Relaxed structures: P-3m1 PtTe2(0001) on P3121 BaZnO2(10-10)

6 cells of PtTe2(0001) on 2 of BaZnO2(10-10), with [1-100] along [0001]; the film is strained by −3.3% and −4.3% in the plane and +6.7% along its normal. The learned potential PET-MAD placed the film on the substrate, for up to three pairs of terminations. DFT then relaxed up to 6 Å on each side of the interface, with the rest of the substrate held and the rest of the film rigid, and the same atoms of each slab alone.

The interface (24 Ba, 48 O, 18 Pt, 36 Te and 24 Zn atoms), relaxed in r2SCAN+rVV10:
150
Lattice="0 6.7012 0 -11.7255 0 0 0 0 50.4" pbc="T T F"
Ba -10.751 6.277 7.046
Ba -4.889 6.277 7.046
O -7.195 0.009 7.529
O -1.333 0.009 7.529
O -9.625 4.282 8.03
O -3.762 4.282 8.03
Zn -8.244 5.579 8.63
Zn -2.381 5.579 8.63
Ba -7.984 2.219 8.672
Ba -2.122 2.219 8.672
O -9.693 0.324 9.248
O -3.83 0.324 9.248
O -7.486 4.763 10.212
O -1.623 4.763 10.212
Ba -10.692 4.463 10.429
Ba -4.829 4.463 10.429
Zn -10.542 1.115 10.769
Zn -4.679 1.115 10.769
O -6.381 1.979 10.793
O -0.518 1.979 10.793
O -9.287 2.486 11.566
O -3.425 2.486 11.566
Zn -7.574 3.363 11.628
Zn -1.711 3.363 11.628
Ba -7.784 0.011 11.989
Ba -1.921 0.011 11.989
O -10.413 6.441 12.238
O -4.55 6.441 12.238
O -6.682 4.189 13.111
O -0.819 4.189 13.111
Ba -10.821 2.234 13.744
Ba -4.959 2.234 13.744
Zn -11.225 5.584 13.744
Zn -5.362 5.584 13.744
O -6.682 0.278 14.376
O -0.819 0.278 14.376
O -10.398 4.746 15.257
O -4.535 4.746 15.257
Ba -7.78 4.467 15.499
Ba -1.918 4.467 15.499
Zn -7.579 1.117 15.848
Zn -1.716 1.117 15.848
O -9.303 1.955 15.889
O -3.44 1.955 15.889
O -6.371 2.512 16.675
O -0.509 2.512 16.675
Zn -10.51 3.351 16.716
Zn -4.647 3.351 16.716
Ba -10.712 0 17.065
Ba -4.849 0 17.065
O -7.466 6.423 17.308
O -1.604 6.423 17.308
O -9.613 4.189 18.189
O -3.75 4.189 18.189
Ba -7.89 2.234 18.821
Ba -2.027 2.234 18.821
Zn -8.293 5.584 18.821
Zn -2.43 5.584 18.821
O -9.613 0.278 19.453
O -3.75 0.278 19.453
O -7.466 4.746 20.334
O -1.604 4.746 20.334
Ba -10.712 4.467 20.577
Ba -4.849 4.467 20.577
Zn -10.51 1.117 20.926
Zn -4.647 1.117 20.926
O -6.371 1.955 20.966
O -0.509 1.955 20.966
O -9.279 2.504 21.683
O -3.425 2.507 21.709
Zn -7.564 3.356 21.803
Zn -1.722 3.363 21.801
Ba -7.764 6.7 22.122
Ba -1.924 6.683 22.168
O -10.434 6.431 22.427
O -4.557 6.439 22.38
O -6.695 4.221 23.267
O -0.86 4.249 23.266
Ba -10.827 2.192 23.761
Ba -4.928 2.211 23.866
Zn -5.322 5.605 23.942
Zn -11.179 5.591 23.988
O -6.729 0.225 24.541
O -0.858 0.253 24.678
O -10.398 4.448 25.299
O -4.313 4.721 25.258
Ba -7.857 4.758 25.577
Ba -1.848 4.638 25.654
Zn -7.476 1.403 25.825
O -9.303 1.718 25.77
O -3.208 2.211 25.899
Zn -1.555 1.374 26.018
O -6.434 2.834 26.41
Zn -10.396 3.002 26.631
Zn -4.618 3.338 26.585
O -0.46 2.58 27.09
Te -11.134 0.15 28.931
Te -7.13 0.201 28.924
Te -1.391 3.522 29.039
Te -9.14 3.553 28.958
Te -3.242 0.077 29.085
Te -5.082 3.587 29.17
Pt -9.131 1.287 30.353
Pt -11.088 4.631 30.425
Pt -7.172 4.678 30.426
Pt -5.204 1.284 30.476
Pt -1.303 1.27 30.475
Pt -3.248 4.653 30.714
Te -11.052 2.381 31.846
Te -7.199 2.412 31.837
Te -9.132 5.781 31.802
Te -1.225 5.749 31.948
Te -3.247 2.345 31.972
Te -5.354 5.814 32.013
Te -11.114 0.157 34.88
Te -7.206 0.157 34.88
Te -3.297 0.157 34.88
Te -9.16 3.507 34.88
Te -5.252 3.507 34.88
Te -1.343 3.507 34.88
Pt -9.161 1.267 36.331
Pt -5.252 1.267 36.331
Pt -1.344 1.267 36.331
Pt -11.115 4.617 36.331
Pt -7.207 4.617 36.331
Pt -3.298 4.617 36.331
Te -11.115 2.377 37.783
Te -7.207 2.377 37.783
Te -3.298 2.377 37.783
Te -9.161 5.727 37.783
Te -5.253 5.727 37.783
Te -1.344 5.727 37.783
Te -11.117 0.116 40.615
Te -7.208 0.116 40.615
Te -3.3 0.116 40.615
Te -9.163 3.467 40.615
Te -5.254 3.467 40.615
Te -1.346 3.467 40.615
Pt -9.162 1.224 42.059
Pt -5.254 1.224 42.059
Pt -1.345 1.224 42.059
Pt -11.117 4.574 42.059
Pt -7.208 4.574 42.059
Pt -3.3 4.574 42.059
Te -11.117 2.332 43.532
Te -7.209 2.332 43.532
Te -3.3 2.332 43.532
Te -9.163 5.682 43.532
Te -5.255 5.682 43.532
Te -1.346 5.682 43.532

The strained slab of P-3m1 PtTe2(0001) alone (18 Pt and 36 Te atoms), relaxed in r2SCAN+rVV10:
54
Lattice="0 6.7012 0 -11.7255 0 0 0 0 28" pbc="T T F"
Te -11.064 0.16 6.811
Te -7.155 0.16 6.811
Te -3.247 0.16 6.811
Te -9.109 3.51 6.811
Te -5.201 3.51 6.812
Te -1.292 3.511 6.811
Pt -9.109 1.269 8.274
Pt -5.201 1.269 8.274
Pt -1.292 1.27 8.274
Pt -11.063 4.62 8.274
Pt -7.155 4.621 8.274
Pt -3.247 4.621 8.274
Te -11.063 2.378 9.69
Te -7.155 2.378 9.69
Te -3.247 2.378 9.69
Te -9.109 5.729 9.691
Te -5.201 5.728 9.691
Te -1.292 5.729 9.69
Te -11.06 0.129 12.55
Te -7.151 0.129 12.55
Te -3.243 0.129 12.55
Te -9.105 3.479 12.55
Te -5.197 3.479 12.55
Te -1.288 3.479 12.55
Pt -9.106 1.239 14.001
Pt -5.197 1.239 14.001
Pt -1.289 1.239 14.001
Pt -11.06 4.589 14.001
Pt -7.152 4.589 14.001
Pt -3.243 4.589 14.001
Te -11.06 2.349 15.453
Te -7.152 2.349 15.453
Te -3.244 2.349 15.453
Te -9.106 5.699 15.453
Te -5.198 5.699 15.453
Te -1.289 5.699 15.453
Te -11.062 0.088 18.284
Te -7.153 0.088 18.284
Te -3.245 0.088 18.284
Te -9.108 3.439 18.284
Te -5.199 3.439 18.284
Te -1.291 3.439 18.284
Pt -9.107 1.196 19.728
Pt -5.199 1.196 19.728
Pt -1.29 1.196 19.728
Pt -11.062 4.546 19.728
Pt -7.153 4.546 19.728
Pt -3.245 4.546 19.728
Te -11.062 2.304 21.201
Te -7.154 2.304 21.201
Te -3.245 2.304 21.201
Te -9.108 5.654 21.201
Te -5.2 5.654 21.201
Te -1.291 5.654 21.201

The interface (24 Ba, 48 O, 18 Pt, 36 Te and 24 Zn atoms), relaxed in r2SCAN+rVV10:
150
Lattice="0 6.7012 0 -11.7255 0 0 0 0 50.4" pbc="T T F"
Ba -10.864 4.152 7.32
Ba -5.002 4.152 7.32
O -7.496 4.737 7.359
O -1.633 4.737 7.359
O -6.314 1.936 8.019
O -0.451 1.936 8.019
Zn -10.633 1.004 8.289
Zn -4.771 1.004 8.289
Zn -7.667 3.288 8.593
Zn -1.804 3.288 8.593
O -9.308 2.29 8.777
O -3.445 2.29 8.777
Ba -7.765 6.571 8.987
Ba -1.903 6.571 8.987
O -10.425 6.035 9.099
O -4.562 6.035 9.099
O -6.777 4.135 10.234
O -0.915 4.135 10.234
Zn -11.28 5.524 10.788
Zn -5.418 5.524 10.788
Ba -10.883 2.341 10.926
Ba -5.021 2.341 10.926
O -6.596 0.277 11.48
O -0.734 0.277 11.48
O -10.398 4.746 12.334
O -4.535 4.746 12.334
Ba -7.78 4.467 12.576
Ba -1.918 4.467 12.576
Zn -7.579 1.117 12.925
Zn -1.716 1.117 12.925
O -9.303 1.955 12.966
O -3.44 1.955 12.966
O -6.371 2.512 13.752
O -0.509 2.512 13.752
Zn -10.51 3.351 13.793
Zn -4.647 3.351 13.793
Ba -10.712 0 14.142
Ba -4.849 0 14.142
O -7.466 6.423 14.384
O -1.604 6.423 14.384
O -9.613 4.189 15.265
O -3.75 4.189 15.265
Ba -7.89 2.234 15.898
Ba -2.027 2.234 15.898
Zn -8.293 5.584 15.898
Zn -2.43 5.584 15.898
O -9.613 0.278 16.53
O -3.75 0.278 16.53
O -7.466 4.746 17.411
O -1.604 4.746 17.411
Ba -10.712 4.467 17.653
Ba -4.849 4.467 17.653
Zn -10.51 1.117 18.002
Zn -4.647 1.117 18.002
O -6.371 1.955 18.043
O -0.509 1.955 18.043
O -9.303 2.512 18.829
O -3.44 2.512 18.829
Zn -7.579 3.351 18.87
Zn -1.716 3.351 18.87
Ba -7.78 0 19.219
Ba -1.918 0 19.219
O -10.398 6.423 19.462
O -4.535 6.423 19.462
O -6.682 4.189 20.343
O -0.819 4.189 20.343
Ba -10.821 2.234 20.975
Ba -4.959 2.234 20.975
Zn -11.225 5.584 20.975
Zn -5.362 5.584 20.975
O -6.673 0.256 21.608
O -0.819 0.263 21.666
O -4.463 4.736 22.407
O -10.462 4.75 22.529
Ba -7.826 4.517 22.717
Ba -1.864 4.52 22.791
Zn -7.603 1.116 23.024
Zn -1.663 1.127 23.138
O -9.336 1.871 23.13
O -3.377 1.974 23.163
O -6.326 2.534 23.733
Zn -4.628 3.389 23.883
O -0.451 2.519 23.967
Zn -10.448 3.325 23.983
Ba -4.862 6.695 24.167
Ba -10.726 6.67 24.448
O -7.389 6.48 24.543
O -1.625 6.538 24.749
O -9.213 4.156 25.185
O -3.577 4.314 25.177
Ba -7.662 2.244 25.924
Ba -2.118 2.367 25.945
Zn -8.24 5.572 26.045
Zn -2.747 5.762 26.149
O -3.899 0.572 26.642
O -9.27 0.379 26.676
Te -5.145 1.171 28.287
Te -7.344 4.64 28.452
Te -9.54 1.143 28.638
Te -3.175 4.58 28.655
Te -11.273 4.391 28.921
Te -1.252 1.119 28.98
Pt -7.386 2.294 29.79
Pt -5.306 5.694 29.853
Pt -3.409 2.264 30.051
Pt -9.256 5.646 30.123
Pt -1.422 5.602 30.381
Pt -11.25 2.304 30.571
Te -7.219 0.18 31.272
Te -5.466 3.411 31.259
Te -3.531 0.065 31.524
Te -9.183 3.431 31.674
Te -1.707 3.387 31.833
Te -11.123 6.677 31.782
Te -9.321 1.186 34.563
Te -5.413 1.186 34.563
Te -1.504 1.186 34.563
Te -11.275 4.537 34.563
Te -7.367 4.537 34.563
Te -3.458 4.537 34.563
Pt -11.276 2.296 36.013
Pt -7.367 2.296 36.013
Pt -3.459 2.296 36.013
Pt -9.322 5.647 36.013
Pt -5.413 5.647 36.013
Pt -1.505 5.647 36.013
Te -11.276 0.056 37.465
Te -7.368 0.056 37.465
Te -3.459 0.056 37.465
Te -9.322 3.406 37.465
Te -5.414 3.406 37.465
Te -1.505 3.406 37.465
Te -9.324 1.146 40.297
Te -5.415 1.146 40.297
Te -1.507 1.146 40.297
Te -11.278 4.496 40.297
Te -7.369 4.496 40.297
Te -3.461 4.496 40.297
Pt -11.277 2.253 41.741
Pt -7.369 2.253 41.741
Pt -3.46 2.253 41.741
Pt -9.323 5.604 41.741
Pt -5.415 5.604 41.741
Pt -1.506 5.604 41.741
Te -11.278 0.011 43.214
Te -7.37 0.011 43.214
Te -3.461 0.011 43.214
Te -9.324 3.361 43.214
Te -5.415 3.361 43.214
Te -1.507 3.361 43.214

The interface (24 Ba, 48 O, 18 Pt, 36 Te and 24 Zn atoms), relaxed in r2SCAN+rVV10:
150
Lattice="0 6.7012 0 -11.7255 0 0 0 0 50.4" pbc="T T F"
O -6.508 1.656 6.628
O -0.645 1.656 6.628
Zn -10.591 1.402 6.904
Zn -4.728 1.402 6.904
O -9.21 2.436 7.606
O -3.348 2.436 7.606
Zn -7.434 2.989 7.56
Zn -1.572 2.989 7.56
Ba -7.829 6.457 7.726
Ba -1.966 6.457 7.726
O -10.328 6.549 8.119
O -4.465 6.549 8.119
O -6.747 4.204 8.817
O -0.884 4.204 8.817
Zn -11.223 5.571 9.457
Zn -5.36 5.571 9.457
Ba -10.813 2.254 9.665
Ba -4.95 2.254 9.665
O -6.766 0.233 10.148
O -0.903 0.233 10.148
O -10.477 4.733 11.043
O -4.614 4.733 11.043
Ba -7.785 4.493 11.27
Ba -1.923 4.493 11.27
Zn -7.579 1.11 11.643
Zn -1.716 1.11 11.643
O -9.303 1.955 11.706
O -3.44 1.955 11.706
O -6.371 2.512 12.492
O -0.509 2.512 12.492
Zn -10.51 3.351 12.533
Zn -4.647 3.351 12.533
Ba -10.712 0 12.882
Ba -4.849 0 12.882
O -7.466 6.423 13.124
O -1.604 6.423 13.124
O -9.613 4.189 14.005
O -3.75 4.189 14.005
Ba -7.89 2.234 14.638
Ba -2.027 2.234 14.638
Zn -8.293 5.584 14.638
Zn -2.43 5.584 14.638
O -9.613 0.278 15.27
O -3.75 0.278 15.27
O -7.466 4.746 16.151
O -1.604 4.746 16.151
Ba -10.712 4.467 16.393
Ba -4.849 4.467 16.393
Zn -10.51 1.117 16.743
Zn -4.647 1.117 16.743
O -6.371 1.955 16.783
O -0.509 1.955 16.783
O -9.303 2.512 17.57
O -3.44 2.512 17.57
Zn -7.579 3.351 17.61
Zn -1.716 3.351 17.61
Ba -7.78 0 17.959
Ba -1.918 0 17.959
O -10.398 6.423 18.202
O -4.535 6.423 18.202
O -6.682 4.189 19.083
O -0.819 4.189 19.083
Ba -10.821 2.234 19.715
Ba -4.959 2.234 19.715
Zn -11.225 5.584 19.715
Zn -5.362 5.584 19.715
O -6.682 0.278 20.347
O -0.819 0.278 20.347
O -10.415 4.714 21.22
O -4.553 4.712 21.215
Ba -7.778 4.441 21.485
Ba -1.915 4.443 21.474
Zn -7.568 1.1 21.835
Zn -1.701 1.109 21.834
O -9.292 1.944 21.863
O -3.416 1.983 21.888
O -6.384 2.486 22.683
O -0.518 2.49 22.689
Zn -10.526 3.324 22.684
Zn -4.677 3.348 22.704
Ba -4.802 0.001 22.987
Ba -10.676 6.692 23.018
O -1.587 6.393 23.227
O -7.432 6.397 23.253
O -9.598 4.11 24.155
O -3.808 4.179 24.193
Ba -7.927 2.201 24.837
Ba -2.118 2.262 24.815
Zn -8.192 5.568 24.815
Zn -2.345 5.617 24.813
O -9.582 0.15 25.394
O -3.715 0.244 25.363
O -7.236 4.443 25.999
O -1.366 4.492 25.974
Ba -10.71 4.792 26.343
Ba -4.89 4.984 26.383
Te -6.817 6.437 29.325
Te -2.845 6.426 29.337
Te -4.827 3.022 29.364
Te -8.778 3.077 29.364
Te -0.906 3.08 29.379
Te -10.713 6.483 29.439
Pt -6.797 1.958 30.816
Pt -2.877 1.955 30.831
Pt -8.746 5.325 30.829
Pt -4.837 5.309 30.777
Pt -10.701 1.99 30.897
Pt -0.929 5.323 30.856
Te -4.844 0.832 32.219
Te -6.782 4.21 32.23
Te -2.903 4.207 32.243
Te -8.722 0.859 32.281
Te -0.947 0.863 32.294
Te -10.691 4.235 32.287
Te -8.744 3.11 35.16
Te -4.836 3.11 35.16
Te -0.927 3.11 35.16
Te -10.698 6.461 35.16
Te -6.79 6.461 35.16
Te -2.881 6.461 35.16
Pt -10.699 2 36.611
Pt -6.79 2 36.611
Pt -2.882 2 36.611
Pt -8.745 5.351 36.611
Pt -4.836 5.351 36.611
Pt -0.928 5.351 36.611
Te -8.745 0.89 38.063
Te -4.837 0.89 38.063
Te -0.928 0.89 38.063
Te -10.699 4.241 38.063
Te -6.791 4.241 38.063
Te -2.882 4.241 38.063
Te -8.746 3.151 40.895
Te -4.838 3.151 40.895
Te -0.929 3.151 40.895
Te -10.701 6.501 40.895
Te -6.792 6.501 40.895
Te -2.884 6.501 40.895
Pt -10.7 2.043 42.339
Pt -6.792 2.043 42.339
Pt -2.883 2.043 42.339
Pt -8.746 5.394 42.339
Pt -4.838 5.394 42.339
Pt -0.929 5.394 42.339
Te -8.747 0.935 43.812
Te -4.838 0.935 43.812
Te -0.93 0.935 43.812
Te -10.701 4.286 43.812
Te -6.793 4.286 43.812
Te -2.884 4.286 43.812
